Relaxed surfaces of GeTe2Ba4 (I-42d)

Miller indices refer to the conventional cell with roughly a = 10.2 Å, c = 10.5 Å. A slab's termination, or an adsorbate's site, needn't be the most stable one. Unless it was free, the lattice is the bulk crystal's, which may come from another functional.

A (112) slab (24 Ba, 6 Ge and 12 Te atoms), relaxed in r2SCAN+rVV10 with the first 16 atoms held:
42
Lattice="8.9308 0 0 0 14.4605 0 0 0 28.5325" pbc="T T F"
Ba 4.387 11.709 12.144
Ba 8.852 13.597 12.144
Ba 3.054 1.774 12.318
Ba 7.519 9.071 12.318
Ge 5.552 0 13.559
Ge 1.087 10.845 13.559
Te 4.001 4.581 14.054
Te 8.467 6.265 14.054
Ba 7.26 2.752 14.227
Ba 2.794 8.094 14.227
Te 1.099 0.966 15.187
Te 5.565 9.88 15.187
Ba 3.044 12.62 15.548
Ba 7.509 12.686 15.548
Ba 1.31 4.478 16.388
Ba 5.775 6.367 16.388
Ba 7.161 4.415 8.109
Ba 2.069 1.947 8.229
Ba 5.985 8.926 8.32
Ge 8.279 7.207 9.435
Ge 4.371 3.486 9.539
Te 7.095 11.713 9.815
Te 2.64 13.516 9.793
Ba 1.266 10.108 9.91
Ba 5.885 0.592 10.084
Te 8.706 2.636 10.755
Ba 1.791 5.561 10.909
Te 4.076 8.308 11.009
Ba 6.124 5.487 11.45
Ba 4.431 1.849 16.625
Ba 0.005 9.078 16.939
Ge 6.969 3.699 17.73
Ge 2.522 7.058 17.827
Te 5.508 13.322 18.299
Ba 8.411 0.952 18.396
Ba 4.164 9.808 18.455
Te 1.146 12.083 18.466
Te 6.759 7.972 19.509
Te 2.281 2.605 19.563
Ba 4.627 5.205 19.69
Ba 0.13 5.545 19.705
Ba 3.107 13.949 20.326

A (001) slab (16 Ba, 4 Ge and 8 Te atoms), relaxed in r2SCAN+rVV10:
28
Lattice="10.2251 0 0 0 10.2251 0 0 0 26.2848" pbc="T T F"
Te 6.425 2.778 7.881
Ba 7.391 5.878 8.646
Ba 3.312 4.095 8.789
Ba 9.483 2.096 9.477
Ge 0.202 5.141 9.585
Ba 0.757 8.199 9.923
Te 2.509 1.036 10.413
Te 7.754 9.021 10.443
Ba 5.841 1.899 11.094
Ge 5.11 5.116 11.712
Ba 4.558 8.398 11.662
Ba 1.91 4.425 12.322
Ba 8.337 5.822 12.359
Te 8.973 2.534 12.985
Te 1.252 7.646 13.299
Ba 1.888 0.709 13.926
Ba 8.315 9.537 13.963
Ge 5.115 0.004 14.573
Ba 5.667 3.286 14.622
Ba 4.384 7.011 15.19
Te 2.471 3.908 15.842
Te 7.716 6.149 15.871
Ba 9.468 3.086 16.362
Ge 10.023 0.028 16.7
Ba 0.742 7.208 16.808
Ba 6.913 9.208 17.496
Ba 2.834 0.765 17.639
Te 3.8 7.89 18.404

A (112) slab (24 Ba, 6 Ge and 12 Te atoms), relaxed in r2SCAN+rVV10 with the first 14 atoms held:
42
Lattice="8.9308 0 0 0 14.4605 0 0 0 27.6926" pbc="T T F"
Ba 7.464 4.478 12.144
Ba 2.999 6.367 12.144
Ba 1.665 1.841 12.318
Ba 6.131 9.005 12.318
Ge 4.164 3.615 13.559
Ge 8.63 7.23 13.559
Te 7.079 11.811 14.054
Te 2.613 13.495 14.054
Ba 5.872 0.863 14.227
Ba 1.406 9.982 14.227
Te 8.642 2.65 15.187
Te 4.177 8.196 15.187
Ba 6.121 5.389 15.548
Ba 1.656 5.456 15.548
Ba 1.298 11.678 7.948
Ba 5.764 13.627 7.948
Ba 0.504 1.717 8.191
Ba 4.969 9.128 8.191
Ge 7.242 10.965 9.302
Ge 2.777 14.341 9.302
Te 1.249 4.519 9.798
Te 5.715 6.327 9.798
Ba 4.421 3.004 10.084
Ba 8.887 7.841 10.084
Te 7.178 0.974 10.719
Te 2.713 9.871 10.719
Ba 4.685 12.643 11.41
Ba 0.22 12.663 11.41
Ba 4.404 11.623 16.356
Ba 8.869 13.683 16.356
Ba 3.03 1.919 16.947
Ba 7.496 8.927 16.947
Ge 1.158 10.938 17.629
Ge 5.624 14.368 17.629
Te 4.172 4.793 18.205
Te 8.637 6.052 18.205
Ba 7.217 2.855 18.588
Ba 2.752 7.99 18.588
Te 0.845 0.768 19.435
Te 5.31 10.077 19.435
Ba 7.647 12.495 19.636
Ba 3.182 12.811 19.636

A (101) slab (32 Ba, 8 Ge and 16 Te atoms), relaxed in r2SCAN+rVV10 with the first 26 atoms held:
56
Lattice="8.9308 0 0 2.7762 16.7677 0 0 0 30.4407" pbc="T T F"
Ba 7.519 3.318 12.303
Ba 4.442 11.702 12.303
Ge 1.087 5.476 12.475
Ge 6.94 13.86 12.475
Ba 3.044 8.013 13.292
Ba 7.509 8.071 13.259
Ba 8.897 16.397 13.292
Ba 4.432 16.455 13.259
Ba 2.794 3.441 14.444
Te 5.565 5.468 14.368
Ba 8.648 11.825 14.444
Te 2.487 13.852 14.368
Te 8.467 1.776 15.22
Te 5.389 10.16 15.22
Ba 8.907 5.409 15.996
Ba 5.83 13.793 15.996
Te 4.001 0.324 16.073
Te 9.855 8.708 16.073
Ba 4.182 7.219 17.148
Ba 10.036 15.602 17.148
Ba 5.775 3.046 17.182
Ba 2.698 11.43 17.182
Ge 2.475 4.507 17.965
Ge 8.329 12.891 17.965
Ba 1.31 1.418 18.138
Ba 7.163 9.802 18.138
Te 2.442 6.162 7.991
Ba 3.344 9.368 8.695
Te 4.057 12.696 8.826
Ba 6.37 1.1 8.858
Te 7.122 4.241 8.916
Ba 1.397 3.308 9.755
Ba 8.693 7.105 9.801
Ba 5.389 15.587 9.836
Ba 7.145 11.391 9.883
Ba 4.48 5.629 10.608
Ge 8.644 0.203 10.769
Ge 5.611 8.782 10.837
Ba 10.362 13.833 10.839
Te 4.126 1.81 11.419
Te 10.039 10.238 11.418
Te 3.854 14.52 18.946
Te 6.935 6.154 19.08
Ge 7.026 1.386 19.637
Ba 7.193 16.134 19.557
Ge 3.918 9.936 19.667
Ba 1.371 7.715 19.89
Ba 10.435 12.085 20.585
Ba 5.941 12.296 20.554
Ba 4.486 3.798 20.657
Ba 9.232 3.975 20.695
Te 2.393 1.251 21.545
Te 8.141 9.898 21.603
Ba 11.329 16.31 21.558
Ba 5.337 7.978 21.765
Te 2.648 5.972 22.452

A (100) slab (24 Ba, 6 Ge and 12 Te atoms), relaxed in r2SCAN+rVV10 with the first 19 atoms held:
42
Lattice="10.2251 0 0 0 10.4848 0 0 0 31.1376" pbc="T T F"
Te 2.556 1.311 12.291
Ba 9.534 0.462 13.013
Ba 5.804 2.16 13.013
Te 9.034 3.932 13.657
Te 6.303 9.174 13.657
Ba 5.804 5.704 14.301
Ba 9.534 7.402 14.301
Te 2.556 6.553 15.022
Ba 1.912 3.083 15.522
Ba 3.2 10.023 15.522
Ge 0 0 16.213
Ge 5.113 2.621 16.213
Ba 8.313 3.083 16.904
Ba 7.025 10.023 16.904
Te 7.669 6.553 17.404
Ba 4.421 5.704 18.125
Ba 0.691 7.402 18.125
Te 1.191 3.932 18.769
Te 3.922 9.174 18.769
Ba 2.556 6.553 8.541
Te 1.177 3.496 8.631
Te 3.929 9.612 8.632
Ba 0.661 0.158 9.272
Ba 4.447 2.464 9.272
Te 7.666 1.312 10.126
Ba 8.428 4.693 10.282
Ba 6.904 8.416 10.282
Ge 5.024 5.435 10.955
Ge 0.081 7.675 10.96
Ba 1.879 4.7 11.885
Ba 3.23 8.406 11.888
Ba 0.794 0.565 19.288
Ba 4.555 2.139 19.683
Te 7.788 1.164 20.338
Ba 7.017 8.157 20.448
Ba 8.233 4.677 20.917
Ge 5.076 5.55 21.202
Ge 0.038 7.526 21.372
Ba 2.099 4.653 22
Ba 3.181 8.321 21.959
Te 2.33 1.214 22.418
Ba 9.637 10.17 22.983

A (211) slab (24 Ba, 6 Ge and 12 Te atoms), relaxed in r2SCAN+rVV10 with the first 16 atoms held:
42
Lattice="8.9308 0 0 0.3011 14.6422 0 0 0 28.0331" pbc="T T F"
Ba 3.887 1.461 11.75
Ba 5.631 6.336 12.091
Ba 1.37 13.623 12.111
Te 7.229 0.698 13.19
Te 2.939 4.356 13.333
Ba 1.166 7.269 13.734
Ge 4.465 8.926 13.786
Te 8.918 10.818 13.821
Ba 5.576 12.446 13.904
Te 7.405 5.188 14.798
Ge 3.077 14.401 14.833
Ba 0.819 2.365 15.394
Ba 5.285 2.398 15.452
Ba 2.758 10.865 15.849
Ba 6.964 8.722 15.942
Ba 8.708 13.597 16.283
Ba 2.72 13.964 8.13
Ba 7.358 6.085 8.211
Te 4.685 7.83 9.017
Te 0.295 11.917 9.172
Ba 7.274 0.306 9.524
Ba 2.613 4.972 9.585
Te 5.769 3.479 9.69
Ge 1.3 1.674 9.834
Te 4.707 12.749 10.571
Ge 8.988 6.975 10.74
Ba 2.488 9.646 10.814
Ba 7.041 9.821 10.85
Ba 8.573 3.685 11.728
Ba 4.163 6.262 16.2
Te 1.425 8.042 17.425
Te 6.047 11.545 17.622
Ba 8.562 5.137 17.991
Ba 4.337 14.453 17.962
Ge 7.117 1.868 18.061
Te 2.657 3.191 18.189
Ge 6.111 7.11 18.948
Te 1.674 12.319 19.16
Ba 3.918 9.389 19.384
Ba 8.216 9.617 19.505
Ba 0.499 0.992 19.864
Ba 5.358 4.067 19.91

A (103) slab (32 Ba, 8 Ge and 16 Te atoms), relaxed in r2SCAN+rVV10 with the first 25 atoms held:
56
Lattice="10.2251 0 0 5.1125 16.2088 0 0 0 29.4918" pbc="T T F"
Te 7.669 0.104 12.707
Ge 5.113 4.239 12.679
Ba 8.313 10.429 12.845
Ba 1.912 5.042 12.892
Ba 4.421 13.102 12.907
Te 9.034 7.082 13.092
Ba 4.421 1.061 13.277
Ba 8.313 3.734 13.339
Ba 12.137 9.121 13.293
Ge 5.113 9.924 13.506
Te 7.669 14.059 13.477
Ba 10.916 13.651 14.514
Te 1.191 2.244 14.746
Ba 5.804 7.045 14.978
Te 2.556 6.637 16.014
Ge 10.225 10.772 15.986
Ba 8.313 0.754 16.153
Ba 4.421 3.427 16.215
Ba 7.025 11.575 16.199
Te 14.147 13.615 16.399
Ba 9.534 7.594 16.584
Ba 13.426 10.267 16.646
Ba 7.025 15.654 16.6
Ge 5.113 0.249 16.813
Te 7.669 4.384 16.785
Ba 0.803 0.601 8.071
Te 7.592 9.658 9.438
Te 4.008 0.495 9.563
Ba 3.151 3.968 9.595
Ge 5.061 14.156 9.607
Ba 9.622 6.721 9.687
Ba 12.2 14.716 9.732
Ba 4.291 10.765 9.825
Ba 8.091 13.223 9.992
Te 2.619 7.436 10.126
Ba 6.955 2.589 10.178
Ge 10.214 3.349 10.178
Ba 5.788 7.36 11.342
Te 11.391 11.956 11.358
Ba 0.706 0.49 11.763
Ba 10.945 4.008 17.73
Te 6.307 8.697 18.035
Ba 10.924 13.5 18.36
Ge 10.398 1.184 19.185
Te 7.626 13.189 19.231
Ba 7.117 1.817 19.529
Ba 3.019 7.43 19.54
Ba 9.447 9.982 19.649
Te 4.091 3.998 19.845
Ba 7.104 5.974 19.752
Ge 10.194 6.511 19.843
Te 12.767 10.877 19.944
Ba 3.43 0.353 19.951
Ba 14.611 14.107 20.011
Te 11.548 15.301 21.206
Ba 11.152 3.765 21.338

A (312) slab (32 Ba, 8 Ge and 16 Te atoms), relaxed in r2SCAN+rVV10 with the first 27 atoms held:
56
Lattice="8.9308 0 0 3.3784 22.3005 0 0 0 28.2459" pbc="T T F"
Ba 2.554 0.94 12.003
Te 4.628 14.702 12.124
Ba 8.913 20.476 12.09
Ba 2.499 7.281 12.634
Ba 4.188 18.388 12.584
Te 5.841 5.667 12.86
Ge 1.388 3.802 13.18
Ge 8.931 9.377 13.18
Ba 6.974 12.041 13.241
Ba 2.509 12.085 13.292
Ba 7.019 2.164 13.44
Ba 10.301 16.02 13.404
Te 12.171 21.529 13.595
Te 7.53 17.909 14.141
Ba 8.611 6.094 14.842
Ba 5.631 8.859 14.755
Te 4.327 0.321 14.876
Ba 3.887 4.007 15.336
Ba 5.576 15.2 15.386
Te 8.918 13.586 15.612
Ge 4.465 11.721 15.932
Ge 3.077 17.296 15.932
Ba 5.586 20.004 16.044
Ba 10.051 19.961 15.993
Ba 1.069 1.639 16.156
Ba 10.096 10.084 16.193
Te 2.939 7.148 16.347
Ba 7.615 22.284 8.224
Te 1.554 1.816 8.723
Te 1.183 6.887 9.423
Ba 2.734 15.504 9.45
Ba 11.845 21.428 9.835
Te 6.083 19.921 10.132
Ba 10.338 10.249 10.164
Ba 8.399 3.887 10.328
Ba 3.704 4.08 10.389
Ge 5.859 1.396 10.507
Ge 10.526 18.119 10.637
Ba 7.553 16.752 10.674
Te 9.223 13.549 10.796
Ba 7.194 7.982 10.893
Te 4.524 9.975 11.474
Te 7.245 3.647 16.876
Ba 2.827 14.151 17.505
Te 7.567 8.205 17.782
Ba 8.471 17.018 17.753
Ba 6.732 11.857 18
Ba 5.494 0.761 18.092
Te 12.036 21.481 18.263
Ge 3.06 3.063 18.543
Ba 0.851 5.353 18.583
Ba 5.144 5.63 18.621
Ge 7.373 19.984 18.613
Te 5.893 15.027 18.972
Ba 4.388 18.174 19.011
Ba 2.306 0.161 20.059

A (332) slab (40 Ba, 10 Ge and 20 Te atoms), relaxed in r2SCAN+rVV10 with the first 30 atoms held:
70
Lattice="14.4605 0 0 0 17.3096 0 0 0 28.2858" pbc="T T F"
Te 13.495 4.209 12.067
Te 4.581 12.864 12.067
Ba 9.005 0.292 12.28
Ba 9.071 8.947 12.28
Ge 3.615 2.615 12.397
Ge 0 11.269 12.397
Ba 13.597 7.7 12.782
Ba 4.478 16.354 12.782
Ba 5.456 5.776 12.9
Ba 12.62 14.431 12.9
Ba 0.863 1.454 13.817
Te 8.196 3.402 13.822
Ba 2.752 10.109 13.817
Te 9.88 12.057 13.822
Te 11.811 0.317 14.257
Te 6.265 8.972 14.257
Ba 1.774 5.055 14.469
Ba 1.841 13.71 14.469
Ge 10.845 7.378 14.587
Ge 7.23 16.033 14.587
Ba 11.709 3.808 14.972
Ba 6.367 12.463 14.972
Ba 5.389 1.885 15.09
Ba 12.686 10.539 15.09
Ba 8.094 6.217 16.006
Te 0.966 8.165 16.012
Ba 9.982 14.872 16.006
Te 2.65 16.82 16.012
Te 4.581 5.08 16.447
Te 13.495 13.735 16.447
Ba 8.859 7.967 8.174
Ba 9.216 16.622 8.174
Te 9.944 2.324 9.491
Te 8.131 10.979 9.491
Te 11.633 8.119 9.975
Te 6.443 16.773 9.975
Ba 6.523 2.961 10.394
Ba 1.994 4.362 10.369
Ge 7.208 6.488 10.376
Ba 11.552 11.615 10.394
Ba 1.622 13.017 10.369
Ge 10.868 15.143 10.376
Ba 12.673 0.55 10.648
Ba 5.402 9.205 10.648
Ba 10.122 5.223 11.359
Ba 7.954 13.877 11.359
Te 2.575 7.328 11.832
Te 1.04 15.983 11.832
Ba 8.987 1.222 16.584
Ba 9.089 9.877 16.584
Ge 14.201 3.248 16.994
Ba 4.367 8.472 17.007
Ge 3.874 11.903 16.994
Ba 13.709 17.127 17.007
Ba 12.739 6.651 17.304
Ba 5.336 15.306 17.304
Ba 2.691 2.472 17.927
Ba 0.924 11.127 17.927
Te 9.862 4.566 18.485
Te 8.214 13.221 18.485
Te 6.061 1.331 18.744
Te 12.015 9.985 18.744
Ge 7.094 8.152 18.81
Ge 10.981 16.807 18.81
Ba 6.486 4.913 19.247
Ba 11.59 13.568 19.247
Ba 12.251 2.446 19.496
Ba 5.824 11.1 19.496
Ba 9.815 7.683 20.111
Ba 8.261 16.338 20.111

A (111) slab (32 Ba, 8 Ge and 16 Te atoms), relaxed in r2SCAN+rVV10 with the first 27 atoms held:
56
Lattice="14.4605 0 0 7.2302 12.7361 0 0 0 29.4183" pbc="T T F"
Ba 1.841 2.259 12.364
Ba 19.916 11.765 12.431
Ba 6.367 0.944 12.645
Ba 15.324 7.35 12.59
Te 11.811 6.154 12.829
Ge 7.23 4.527 12.879
Te 8.196 9.268 12.93
Ba 5.389 7.555 13.919
Ba 16.235 10.785 13.852
Ba 9.982 3.14 14.078
Ba 11.709 9.47 14.133
Te 13.495 1.944 14.317
Ge 3.615 0.317 14.367
Te 17.11 5.058 14.418
Ba 9.071 6.575 15.34
Ba 5.456 3.345 15.407
Ba 13.597 5.26 15.621
Ba 8.094 11.666 15.566
Te 19.041 10.47 15.805
Te 8.196 0.848 15.906
Ge 14.46 8.843 15.856
Ba 1.774 2.365 16.828
Ba 12.62 11.871 16.895
Ba 11.709 1.05 17.109
Ba 17.212 7.455 17.054
Ge 10.845 4.632 17.344
Te 6.265 6.26 17.293
Ba 1.656 2.086 8.202
Ba 6.588 9.693 9.727
Ba 16.465 10.788 9.655
Te 4.443 1.847 9.918
Ge 0.103 0.127 10.071
Te 15.386 4.805 10.06
Ba 12.684 2.842 10.893
Ba 4.35 5.194 10.955
Ba 8.917 6.372 11.141
Ba 10.278 11.624 11.162
Ge 18.313 8.814 11.326
Te 13.648 10.329 11.395
Te 9.852 0.79 11.531
Te 9.893 9.51 17.352
Ba 12.478 7.616 18.334
Ba 6.501 9.488 18.438
Ba 16.151 11.001 18.414
Ba 8.172 3.293 18.504
Te 4.673 2.213 18.782
Ge 14.339 0.218 18.888
Te 15.347 5.375 19.126
Ba 12.715 3.255 19.848
Ba 10.109 12.107 19.871
Ba 4.299 5.56 19.976
Ge 18.21 8.859 20.125
Te 9.99 1.122 20.291
Te 13.212 10.393 20.282
Ba 19.489 11.697 21.238
Ba 15.473 8.12 21.366

A (301) slab (64 Ba, 16 Ge and 32 Te atoms), relaxed in r2SCAN+rVV10 with the first 50 atoms held:
112
Lattice="17.3096 0 0 -6.0401 19.5378 0 0 0 28.7656" pbc="T T F"
Te 9.61 0.295 12.274
Ba 1.421 5.067 12.302
Te 6.59 10.064 12.274
Ba -1.599 14.836 12.302
Ge 11.269 8.835 12.357
Ge 8.249 18.604 12.357
Ba 7.667 3.094 12.697
Ba 14.839 7.937 12.653
Ba 4.647 12.863 12.697
Ba 11.819 17.706 12.653
Ba 4.066 1.98 12.827
Te 4.912 5.624 12.762
Ba 1.046 11.749 12.827
Te 1.892 15.392 12.762
Ba 12.721 1.931 12.872
Ba 9.701 11.7 12.872
Ge 15.161 4.687 13.167
Ba 8.108 7.134 13.222
Ge 12.141 14.456 13.167
Ba 5.088 16.903 13.222
Te 1.021 8.342 13.25
Te -2 18.111 13.25
Ba 16.322 1.696 13.967
Ba 13.301 11.465 13.967
Te 10.482 4.487 14.383
Te 7.462 14.256 14.383
Ba 4.216 8.656 14.798
Ba 1.196 18.425 14.798
Te 1.827 3.241 15.515
Ba 10.948 8.012 15.543
Te -1.193 13.009 15.515
Ba 7.928 17.781 15.543
Ge 6.506 2.011 15.598
Ge 3.486 11.78 15.598
Ba 10.076 1.114 15.894
Ba -0.116 6.039 15.939
Ba 7.056 10.883 15.894
Ba -3.137 15.808 15.939
Te 14.438 8.569 16.003
Te 11.418 18.338 16.003
Ba 4.937 4.876 16.113
Ba 13.592 4.926 16.068
Ba 1.917 14.645 16.113
Ba 10.572 14.694 16.068
Ge 7.378 7.632 16.409
Ge 4.358 17.401 16.409
Ba 3.345 0.311 16.464
Te 13.567 1.519 16.492
Ba 0.325 10.079 16.464
Te 10.547 11.288 16.492
Te 2.916 18.287 8.062
Ba 2.628 2.817 8.451
Ba -0.326 12.547 8.48
Ba 8.793 2.016 8.916
Ba 5.847 12.018 9.072
Te 14.343 7.261 9.174
Te 11.338 17.035 9.175
Ge 2.07 5.849 9.313
Ba 0.253 8.513 9.339
Ba 2.343 15.054 9.345
Ge -1.087 15.488 9.297
Te 12.723 2.427 9.411
Te 9.679 12.117 9.364
Ba -2.762 18.259 9.384
Ba 5.366 5.034 9.476
Ba 15.54 0.229 9.708
Ba 12.595 10.025 9.692
Ba 5.741 18.593 9.746
Ge 5.489 1.843 9.882
Ba 15.778 4.314 9.926
Ge 2.64 11.545 9.871
Ba 12.816 14.122 9.885
Ba 8.954 8.848 10.026
Te 8.726 5.431 10.075
Te 5.759 15.14 10.161
Ba 0.734 18.337 10.64
Ba 3.661 8.506 10.81
Te 0.959 1.602 11.105
Te -2.02 11.324 11.138
Ba 11.981 5.599 11.302
Ba 8.968 15.454 11.356
Ba 5.55 14.415 17.404
Ba 8.608 4.537 17.469
Te 2.655 7.476 17.644
Te -0.358 17.187 17.644
Ba -3.463 11.657 17.956
Ba -0.555 1.88 18.131
Te 8.371 15.948 18.608
Te 11.396 6.257 18.686
Ba 9.281 8.949 18.735
Ba 3.178 11.145 18.849
Ba 6.152 1.332 18.867
Ge -1.218 5.127 18.877
Ge -4.334 14.736 18.902
Ba 6.433 18.806 19.024
Ba 5.623 7.858 19.082
Ba 2.659 17.659 19.051
Ba 14.394 7.828 19.288
Te 9.798 1.518 19.356
Ba 2.378 3.777 19.395
Te 6.83 11.238 19.4
Ba -0.656 13.598 19.418
Ba 11.236 17.803 19.424
Ge 2.535 0.567 19.47
Ge -0.633 10.353 19.45
Te 5.726 4.597 19.591
Te 2.701 14.36 19.591
Ba 10.072 13.325 19.697
Ba 13.258 3.394 19.846
Ba 0.595 7.527 20.313
Ba -2.451 17.257 20.286
Te 14.974 0.616 20.706

A (213) slab (32 Ba, 8 Ge and 16 Te atoms), relaxed in r2SCAN+rVV10 with the first 20 atoms held:
56
Lattice="8.9308 0 0 -3.0773 22.102 0 0 0 28.1668" pbc="T T F"
Te -0.289 19.549 11.936
Ba 1.665 4.013 12.052
Ge -0.301 9.541 12.236
Ba 1.406 12.369 12.363
Ge 4.164 5.993 12.93
Ba 3.054 18.954 13.454
Te 4.177 10.801 13.648
Ba -0.079 16.332 13.79
Ba 5.872 3.42 14.114
Ba 4.387 14.479 14.152
Te 2.613 1.592 14.295
Ba 6.121 8.116 14.541
Ba 1.656 8.181 14.529
Te 4.001 22.042 14.618
Te -0.289 5.358 14.713
Ba -1.412 11.924 14.829
Ge 5.552 17.451 15.013
Ba -1.671 20.28 15.14
Ge 1.087 13.903 15.707
Ba 3.054 4.763 16.23
Ba 0.504 2.982 8.014
Ba 5.786 0.415 8.255
Ba -1.722 20.677 8.739
Te 1.272 6.003 9.086
Ge 2.811 1.471 9.506
Ba 1.881 18.284 9.454
Ba 4.365 4.453 9.647
Ge 4.215 20.271 10.153
Te 7.207 2.83 10.674
Ba 6.283 11.04 10.893
Ba 2.665 8.41 11.017
Ba 7.553 6.534 11.418
Te 2.633 15.838 11.497
Ba 5.833 17.355 11.518
Te -1.768 14.082 11.815
Ba 0.249 0.252 11.883
Ba 4.742 0.267 11.894
Ba -0.109 2.28 16.47
Te 1.095 18.633 16.553
Ba 4.4 0.221 16.905
Te -0.418 9.352 16.877
Ba 2.688 11.184 17.065
Te 4.045 7.888 17.166
Te 5.368 13.25 17.221
Ba -1.4 15.814 17.348
Ge 5.65 3.156 17.547
Ba 3.334 16.002 17.476
Ba 4.419 19.936 17.929
Ba 7.168 6.261 17.981
Ge -1.913 22.06 18.261
Te 0.883 4.44 19.082
Te 5.739 17.442 19.694
Ba -0.502 19.586 19.696
Ba 3.241 2.187 19.832
Ba 7.705 1.802 19.939
Te 2.26 21.5 20.224
